Relaxed structures: CaTaN2

In CaTaN2, every Ca atom was replaced by Mg or Sr. Each began in the structure of CaTaN2, and the atoms and the lattice relaxed within its symmetry.

CaTaN2 (R-3m), relaxed in AM05 (VASP):
{"group": "R-3m", "cell": {"a": 3.143, "c": 16.548}, "sites": [["Ca", "3a", 0, 0, 0], ["N", "6c", 0, 0, 0.2379], ["Ta", "3b", 0, 0, 0.5]]}

CaTaN2 (R-3m), relaxed in SG4 (VASP):
{"group": "R-3m", "cell": {"a": 3.144, "c": 16.564}, "sites": [["Ca", "3a", 0, 0, 0], ["N", "6c", 0, 0, 0.2379], ["Ta", "3b", 0, 0, 0.5]]}

MgTaN2 (R-3m), relaxed in AM05 (VASP):
{"group": "R-3m", "cell": {"a": 3.03, "c": 15.481}, "sites": [["Mg", "3a", 0, 0, 0], ["N", "6c", 0, 0, 0.2479], ["Ta", "3b", 0, 0, 0.5]]}

MgTaN2 (R-3m), relaxed in SG4 (VASP):
{"group": "R-3m", "cell": {"a": 3.03, "c": 15.463}, "sites": [["Mg", "3a", 0, 0, 0], ["N", "6c", 0, 0, 0.2481], ["Ta", "3b", 0, 0, 0.5]]}

SrTaN2 (R-3m), relaxed in PBEsol (our DFT code):
{"group": "R-3m", "cell": {"a": 3.198, "c": 17.48}, "sites": [["N", "6c", 0, 0, 0.232], ["Sr", "3a", 0, 0, 0], ["Ta", "3b", 0, 0, 0.5]]}

SrTaN2 (R-3m), relaxed in AM05 (VASP):
{"group": "R-3m", "cell": {"a": 3.201, "c": 17.512}, "sites": [["N", "6c", 0, 0, 0.2317], ["Sr", "3a", 0, 0, 0], ["Ta", "3b", 0, 0, 0.5]]}

SrTaN2 (R-3m), relaxed in SG4 (VASP):
{"group": "R-3m", "cell": {"a": 3.201, "c": 17.495}, "sites": [["N", "6c", 0, 0, 0.2318], ["Sr", "3a", 0, 0, 0], ["Ta", "3b", 0, 0, 0.5]]}

SrTaN2 (R-3m), held on the lattice of CaTaN2, relaxed in PBEsol (our DFT code):
{"group": "R-3m", "cell": {"a": 3.143, "c": 16.539}, "sites": [["N", "6c", 0, 0, 0.2335], ["Sr", "3a", 0, 0, 0], ["Ta", "3b", 0, 0, 0.5]]}

SrTaN2 (R-3m), held on the lattice of CaTaN2, relaxed in AM05 (VASP):
{"group": "R-3m", "cell": {"a": 3.143, "c": 16.548}, "sites": [["N", "6c", 0, 0, 0.2332], ["Sr", "3a", 0, 0, 0], ["Ta", "3b", 0, 0, 0.5]]}

SrTaN2 (R-3m), held on the lattice of CaTaN2, relaxed in SG4 (VASP):
{"group": "R-3m", "cell": {"a": 3.144, "c": 16.564}, "sites": [["N", "6c", 0, 0, 0.2334], ["Sr", "3a", 0, 0, 0], ["Ta", "3b", 0, 0, 0.5]]}
